Relaxed structures: I4/m Ti4O5(001) on Fm-3m Cu(100)

2 cells of Ti4O5(001) on 13 of Cu(100), with [1-10] along [015]; the film is strained by −2.4% and −2.4% in the plane and +2.0% along its normal. The learned potential PET-MAD placed the film on the substrate, for up to three pairs of terminations. DFT then relaxed up to 6 Å on each side of the interface, with the rest of the substrate held and the rest of the film rigid, and the same atoms of each slab alone.

The interface (91 Cu, 60 O and 48 Ti atoms), relaxed in r2SCAN+rVV10:
199
Lattice="-7.5718 -5.0479 0 5.0479 -7.5718 0 0 0 38.4" pbc="T T F"
Cu -2.524 -10.097 7.293
Cu 0 -10.097 7.293
Cu -5.048 -7.573 7.293
Cu -2.524 -7.573 7.293
Cu 0 -7.573 7.293
Cu 2.524 -7.573 7.293
Cu -5.048 -5.049 7.293
Cu -2.524 -5.049 7.293
Cu 0 -5.049 7.293
Cu 2.524 -5.049 7.293
Cu -2.524 -2.525 7.293
Cu 0 -2.525 7.293
Cu 0 -0.001 7.293
Cu -1.263 -11.359 9.011
Cu -3.787 -8.835 9.011
Cu -1.263 -8.835 9.011
Cu 1.261 -8.835 9.011
Cu -6.31 -6.311 9.011
Cu -3.787 -6.311 9.011
Cu -1.263 -6.311 9.011
Cu 1.261 -6.311 9.011
Cu 3.785 -6.311 9.011
Cu -3.787 -3.787 9.011
Cu -1.263 -3.787 9.011
Cu 1.261 -3.787 9.011
Cu -1.263 -1.263 9.011
Cu -2.523 -10.095 10.789
Cu 0.001 -10.095 10.789
Cu -5.047 -7.571 10.789
Cu -2.523 -7.571 10.789
Cu 0.001 -7.571 10.789
Cu 2.525 -7.571 10.789
Cu -7.571 -5.047 10.789
Cu -5.047 -5.047 10.789
Cu -2.523 -5.047 10.789
Cu 0.001 -5.047 10.789
Cu 2.525 -5.047 10.789
Cu -2.523 -2.523 10.789
Cu 0.001 -2.523 10.789
Cu -1.262 -11.358 12.543
Cu -3.786 -8.834 12.543
Cu -1.262 -8.834 12.543
Cu 1.262 -8.834 12.543
Cu -6.31 -6.31 12.543
Cu -3.786 -6.31 12.543
Cu -1.262 -6.31 12.543
Cu 1.262 -6.31 12.543
Cu 3.786 -6.31 12.543
Cu -3.786 -3.786 12.543
Cu -1.262 -3.786 12.543
Cu 1.262 -3.786 12.543
Cu -1.262 -1.262 12.543
Cu -2.543 -10.072 14.299
Cu 0.025 -10.078 14.298
Cu -5.058 -7.586 14.314
Cu -2.517 -7.552 14.313
Cu 2.508 -7.567 14.312
Cu 0.007 -7.542 14.319
Cu -5.028 -5.07 14.3
Cu -2.495 -5.053 14.325
Cu -0.002 -5.046 14.346
Cu 2.492 -5.039 14.317
Cu -0.007 -2.554 14.322
Cu -2.506 -2.535 14.315
Cu -0.022 -0.022 14.3
Cu -1.258 -11.358 15.943
Cu -1.241 -8.801 16.021
Cu -6.33 -6.342 16.032
Cu 3.75 -6.289 16.017
Cu -3.757 -3.804 16.038
Cu -3.807 -8.808 16.072
Cu 1.283 -8.822 16.072
Cu -3.771 -6.325 16.08
Cu -1.249 -6.297 16.149
Cu 1.251 -6.298 16.142
Cu -1.282 -1.285 16.081
Cu -1.248 -3.799 16.157
Cu 1.25 -3.798 16.15
Cu -2.524 -12.567 17.686
Cu -2.481 -10.102 17.681
Cu -0.018 -10.138 17.714
Cu -5.1 -5.037 17.71
Cu -2.509 -7.622 17.857
Cu 0.039 -7.643 17.894
Cu -5.069 -7.519 17.865
Cu 2.571 -7.549 17.856
Cu -2.58 -5.083 17.914
Cu 2.594 -5.012 17.908
Cu -2.579 -2.537 17.867
Cu -0.032 -2.468 17.925
Cu 0.015 -5.055 17.973
Ti -2.948 -10.346 20.044
Ti 0.315 -0.528 20.023
Ti -0.145 -9.652 20.115
Ti -1.047 -6.786 20.062
Ti 1.748 -6.176 20.101
Ti -4.487 -4.842 20.074
Ti -1.648 -3.943 20.073
Ti 1.191 -3.392 20.109
O 0.046 -5.073 20.283
O -1.203 -11.389 20.41
O -1.878 -8.683 20.619
O 3.707 -7.019 20.617
O -5.568 -6.511 20.62
O 2.815 -4.486 20.642
O -3.517 -3.143 20.611
O -0.542 -2.336 20.649
O 0.655 -7.793 20.661
O -2.64 -5.681 20.659
O -0.221 -9.587 22.513
O 1.891 -6.087 22.516
O -4.413 -4.81 22.539
O 1.056 -3.286 22.49
O -3.014 -10.415 22.632
O 2.59 -8.905 22.592
Ti -2.006 -8.665 22.62
Ti 0.916 -7.83 22.643
O -3.724 -7.64 22.594
Ti 3.652 -7.209 22.581
O -0.914 -6.911 22.622
Ti -5.387 -6.56 22.626
Ti -2.662 -5.934 22.608
O -1.743 -4.093 22.608
Ti -0.727 -2.352 22.627
O 0.36 -0.606 22.642
Ti 2.776 -4.296 22.677
Ti -3.54 -3.022 22.673
Ti -0.122 -9.747 24.573
O 3.527 -7.111 24.614
Ti 1.754 -6.106 24.606
O -2.788 -5.851 24.626
Ti -4.561 -4.84 24.615
Ti 1.141 -3.435 24.565
O -1.183 -11.41 24.661
Ti -2.862 -10.402 24.701
O -1.905 -8.597 24.666
O 0.784 -7.912 24.731
Ti -0.98 -6.767 24.743
O -5.524 -6.649 24.726
O 0.082 -5.101 24.652
Ti -1.6 -4.093 24.692
O -0.641 -2.288 24.668
O -4.64 -9.426 24.773
O -3.378 -3.116 24.772
Ti 0.284 -0.458 24.752
Ti 3.714 -7.21 26.628
Ti -2.595 -5.948 26.628
O -0.256 -9.678 26.669
O 2.629 -8.896 26.748
Ti -1.962 -8.583 26.688
O -3.681 -7.634 26.748
O 1.929 -6.146 26.73
O -4.38 -4.884 26.73
O 1.006 -3.368 26.669
Ti -0.7 -2.274 26.688
O -2.986 -10.388 26.82
Ti 0.906 -7.953 26.823
Ti -5.403 -6.691 26.823
O -1.724 -4.078 26.82
O -0.806 -6.86 26.885
O -7.116 -5.598 26.885
Ti 2.799 -4.254 26.878
Ti -3.511 -2.992 26.878
O 3.604 -7.116 28.737
O -2.706 -5.854 28.737
Ti -0.017 -9.7 28.783
O -1.815 -8.621 28.822
Ti 1.245 -3.39 28.783
O -0.553 -2.311 28.822
O -1.091 -11.389 28.871
O -4.495 -9.296 28.864
O 0.899 -7.837 28.873
O -5.411 -6.575 28.873
Ti 1.915 -6.024 28.917
O 0.171 -5.079 28.871
Ti -4.395 -4.762 28.917
O -3.233 -2.986 28.864
Ti -2.818 -10.442 28.983
Ti -0.919 -6.75 29.005
Ti -7.229 -5.488 29.005
Ti -1.556 -4.132 28.983
Ti -4.687 -9.367 30.796
Ti -1.863 -8.632 30.791
Ti 0.997 -7.742 30.807
Ti 3.865 -7.081 30.788
Ti -5.313 -6.48 30.807
Ti -2.445 -5.819 30.788
Ti -3.425 -3.057 30.796
Ti -0.601 -2.322 30.791
O -0.04 -9.515 30.945
O 1.222 -3.205 30.945
O 2.018 -6.078 31.048
O -4.292 -4.816 31.048
O -2.882 -10.307 31.108
O 2.713 -8.853 31.101
O -3.597 -7.591 31.101
O -0.774 -6.917 31.12
O -7.084 -5.655 31.12
O -1.62 -3.997 31.108

The strained slab of I4/m Ti4O5(001) alone (60 O and 48 Ti atoms), relaxed in r2SCAN+rVV10:
108
Lattice="-7.5718 -5.0479 0 5.0479 -7.5718 0 0 0 24" pbc="T T F"
O -1.072 -11.358 6.532
O 0.19 -5.048 6.533
O -1.737 -8.539 6.616
O 3.691 -6.971 6.627
O -2.619 -5.709 6.626
O -0.475 -2.23 6.617
O -4.595 -9.413 6.677
O 0.856 -7.836 6.696
O -5.453 -6.574 6.695
O -3.333 -3.103 6.678
Ti -2.77 -10.243 6.888
Ti 0.008 -9.644 6.903
Ti -0.924 -6.738 6.884
Ti 1.908 -6.137 6.91
Ti -7.234 -5.477 6.885
Ti -4.402 -4.875 6.909
Ti -1.508 -3.933 6.889
Ti 1.27 -3.335 6.903
Ti -1.931 -8.604 8.7
Ti 3.725 -7.148 8.696
Ti -2.584 -5.886 8.696
Ti -0.669 -2.295 8.701
Ti -4.611 -9.247 8.777
Ti 1.029 -7.831 8.775
Ti -5.281 -6.569 8.775
Ti -3.348 -2.938 8.777
O -2.874 -10.408 8.904
O -0.13 -9.59 8.882
O 2.721 -8.831 8.865
O -3.589 -7.569 8.865
O -0.784 -6.864 8.893
O 1.966 -6.004 8.902
O -7.094 -5.603 8.893
O -4.344 -4.742 8.901
O -1.612 -4.098 8.904
O 1.132 -3.28 8.882
O 3.664 -7.042 10.837
O -2.646 -5.78 10.837
O -1.077 -11.392 10.943
Ti -0.018 -9.704 10.933
O -1.772 -8.577 10.872
O 0.895 -7.858 10.943
O -5.415 -6.596 10.943
O 0.185 -5.082 10.943
Ti 1.244 -3.394 10.933
O -0.51 -2.267 10.872
Ti -2.735 -10.359 11.029
O -4.543 -9.4 10.97
Ti 1.876 -6.082 10.97
Ti -4.434 -4.82 10.97
Ti -1.473 -4.049 11.029
O -3.281 -3.09 10.97
Ti -0.895 -6.751 11.082
Ti -7.205 -5.489 11.082
O -0.145 -9.631 12.94
Ti 3.825 -7.164 12.898
Ti -2.485 -5.902 12.898
O 1.117 -3.321 12.94
O 2.739 -8.85 13.018
Ti -1.851 -8.537 12.959
O -3.57 -7.588 13.018
O 2.04 -6.099 13.001
O -4.27 -4.837 13.001
Ti -0.589 -2.227 12.959
O -2.875 -10.341 13.091
Ti -4.662 -9.255 13.149
Ti 1.017 -7.906 13.093
Ti -5.293 -6.644 13.093
O -1.613 -4.032 13.091
Ti -3.4 -2.945 13.149
O -0.695 -6.813 13.156
O -7.005 -5.551 13.156
O 3.715 -7.07 15.008
O -2.595 -5.808 15.008
O -0.98 -11.342 15.141
Ti 0.093 -9.653 15.053
O -4.385 -9.25 15.135
O -1.705 -8.574 15.093
O 1.01 -7.79 15.143
O -5.3 -6.528 15.143
O 0.282 -5.032 15.141
Ti 1.355 -3.343 15.053
O -3.122 -2.94 15.135
O -0.443 -2.264 15.093
Ti 2.026 -5.977 15.188
Ti -4.284 -4.715 15.188
Ti -2.708 -10.395 15.253
Ti -0.808 -6.704 15.275
Ti -7.118 -5.442 15.275
Ti -1.446 -4.085 15.253
Ti -4.577 -9.32 17.066
Ti -1.753 -8.585 17.062
Ti 1.107 -7.695 17.078
Ti 3.976 -7.035 17.058
Ti -5.203 -6.433 17.078
Ti -2.334 -5.773 17.058
Ti -3.315 -3.01 17.066
Ti -0.491 -2.275 17.062
O 0.071 -9.468 17.216
O 1.333 -3.158 17.216
O 2.129 -6.032 17.319
O -4.181 -4.77 17.319
O -2.771 -10.26 17.378
O 2.823 -8.807 17.372
O -3.486 -7.545 17.372
O -0.663 -6.871 17.391
O -6.973 -5.609 17.391
O -1.509 -3.951 17.378
